Tetragonal MgAg2PbSe4 from first principles

MgAg2PbSe4 was derived from MgAg2SnSe4 (I-42m; itself a constructed crystal) by replacing Sn by Pb.

Method
r2SCAN: meta-GGA DFT (our DFT code), gave the structure
PBEsol: plane-wave DFT (our DFT code), relaxed for itself
MACE-MPA-0: machine-learned potential, relaxed for itself
LDA: plane-wave DFT (GPAW), at the r2SCAN geometry

Computing times, on virtual CPUs of a shared AMD EPYC server
Method | k-points | One run
r2SCAN (our DFT code) | 8×8×8 | 2.4 min on 1 CPU
PBEsol (our DFT code) | 8×8×8 | 97 s on 1 CPU
LDA (GPAW) | 8×8×8 | not given
LAK (VASP) | 8×8×8 | not given
TASK (VASP) | 8×8×8 | not given
HSE06 (our DFT code) | 8×8×8 | 79 s on 16 CPUs
MACE-MPA-0 | n/a | under 1 s on 1 CPU
One run is the wall time to compute the 8-atom cell from scratch, at fixed geometry with those k-points, plus any analysis of its bands, orbitals and charges, which differs between methods.

The density of states is a broadened average over interpolated bands, and can be 20% or more from the value at the Fermi level itself.

Structure
The crystal is tetragonal (I-42m). Its primitive cell in extended XYZ format, in Å:
8
Lattice="6.2072 -3.0145 -3.0145 6.2072 3.0145 3.0145 -6.2072 -3.0145 3.0145" pbc="T T T"
Mg 0 0 0
Se 4.648 1.544 1.544
Se 1.56 -1.471 1.471
Se 4.648 -1.544 -1.544
Se 7.767 -1.544 1.544
Ag 3.104 0 3.015
Ag 3.104 -3.015 0
Pb 6.207 0 0

Properties
Property | r2SCAN | PBEsol | MACE-MPA-0 | LDA
Formation energy (eV/atom) | −0.492 | −0.347 | −0.405 | n/a
Volume per atom (Å³) | 28.20 | 27.50 | 29.00 | n/a
Bulk modulus (GPa) | n/a | 50 | 42 | n/a
Density of states at E_F (states/eV per atom) | 0.11 | 0.22 | n/a | 0.21
Shear modulus (GPa) | n/a | 11 | 8 | n/a
Debye temperature from elasticity (K) | n/a | 154 | 133 | n/a
Highest phonon at Γ (cm⁻¹) | 281 | 276 | 246 | n/a

It has no band gap in r2SCAN.

Stability
At 0 K, r2SCAN finds no imaginary vibration at the zone centre.